Relaxed structures: Sr2Fe4GeP3

Shear strain was applied to Sr2Fe4GeP3 between [100] and [010]. The strain is the decrease of the right angle between them, in hundredths of a radian. Indices refer to the conventional cell of the ordered crystal (Amm2). On the tetragonal axes of the simpler crystal in which P and Ge aren't told apart, [010] is of the type <110> and [100] is of the type <110>. Only the atoms relaxed in the strained cells.

Sr2Fe4GeP3 (Amm2), relaxed in PBEsol (GPAW):
{"group": "Amm2", "cell": {"a": 5.489, "b": 5.491, "c": 10.66}, "sites": [["Fe", "8f", 0.2541, 0.2449, 0.257], ["Ge", "2a", 0, 0, 0.6429], ["P", "2a", 0, 0, 0.3536], ["P", "2b", 0.5, 0, 0.1576], ["P", "2b", 0.5, 0, 0.8504], ["Sr", "2a", 0, 0, 0.0004], ["Sr", "2b", 0.5, 0, 0.502]]}

Sr2Fe4GeP3 (Amm2), +0.75% shear strain between [100] and [010], relaxed in r2SCAN (VASP):
{"group": "C2", "cell": {"a": 5.479, "b": 11.071, "c": 5.478, "beta": 90.43}, "sites": [["Fe", "4c", 0.2446, 0.7436, 0.2548], ["Fe", "4c", 0.2447, 0.7424, 0.7453], ["Ge", "2a", 0, 0.3512, 0], ["P", "2a", 0, 0.6524, 0], ["P", "2b", 0, 0.1539, 0.5], ["P", "2b", 0, 0.8375, 0.5], ["Sr", "2a", 0, 0, 0], ["Sr", "2b", 0, 0.4982, 0.5]]}

Sr2Fe4GeP3 (Amm2), +0.75% shear strain between [100] and [010], relaxed in PBEsol (GPAW):
{"group": "C2", "cell": {"a": 5.491, "b": 10.66, "c": 5.489, "beta": 90.43}, "sites": [["Fe", "4c", 0.2449, 0.7436, 0.2541], ["Fe", "4c", 0.245, 0.7424, 0.7459], ["Ge", "2a", 0, 0.3571, 0], ["P", "2a", 0, 0.6464, 0], ["P", "2b", 0, 0.1496, 0.5], ["P", "2b", 0, 0.8424, 0.5], ["Sr", "2a", 0, 0.9996, 0], ["Sr", "2b", 0, 0.498, 0.5]]}

Sr2Fe4GeP3 (Amm2), +1.5% shear strain between [100] and [010], relaxed in r2SCAN (VASP):
{"group": "C2", "cell": {"a": 5.479, "b": 11.071, "c": 5.478, "beta": 90.86}, "sites": [["Fe", "4c", 0.2445, 0.7442, 0.2548], ["Fe", "4c", 0.2447, 0.7418, 0.7453], ["Ge", "2a", 0, 0.3512, 0], ["P", "2a", 0, 0.6524, 0], ["P", "2b", 0, 0.1539, 0.5], ["P", "2b", 0, 0.8375, 0.5], ["Sr", "2a", 0, 0, 0], ["Sr", "2b", 0, 0.4982, 0.5]]}

Sr2Fe4GeP3 (Amm2), +1.5% shear strain between [100] and [010], relaxed in PBEsol (GPAW):
{"group": "C2", "cell": {"a": 5.491, "b": 10.66, "c": 5.489, "beta": 90.86}, "sites": [["Fe", "4c", 0.2448, 0.7442, 0.2542], ["Fe", "4c", 0.245, 0.7418, 0.746], ["Ge", "2a", 0, 0.3571, 0], ["P", "2a", 0, 0.6464, 0], ["P", "2b", 0, 0.1496, 0.5], ["P", "2b", 0, 0.8424, 0.5], ["Sr", "2a", 0, 0.9996, 0], ["Sr", "2b", 0, 0.498, 0.5]]}

Sr2Fe4GeP3 (Amm2), +2.25% shear strain between [100] and [010], relaxed in r2SCAN (VASP):
{"group": "C2", "cell": {"a": 5.479, "b": 11.071, "c": 5.478, "beta": 91.29}, "sites": [["Fe", "4c", 0.2445, 0.7448, 0.2549], ["Fe", "4c", 0.2447, 0.7412, 0.7453], ["Ge", "2a", 0, 0.3513, 0], ["P", "2a", 0, 0.6523, 0], ["P", "2b", 0, 0.1539, 0.5], ["P", "2b", 0, 0.8376, 0.5], ["Sr", "2a", 0, 0, 0], ["Sr", "2b", 0, 0.4982, 0.5]]}

Sr2Fe4GeP3 (Amm2), +2.25% shear strain between [100] and [010], relaxed in PBEsol (GPAW):
{"group": "C2", "cell": {"a": 5.492, "b": 10.66, "c": 5.489, "beta": 91.29}, "sites": [["Fe", "4c", 0.2447, 0.7448, 0.2542], ["Fe", "4c", 0.2451, 0.7412, 0.746], ["Ge", "2a", 0, 0.3572, 0], ["P", "2a", 0, 0.6463, 0], ["P", "2b", 0, 0.1495, 0.5], ["P", "2b", 0, 0.8425, 0.5], ["Sr", "2a", 0, 0.9996, 0], ["Sr", "2b", 0, 0.498, 0.5]]}
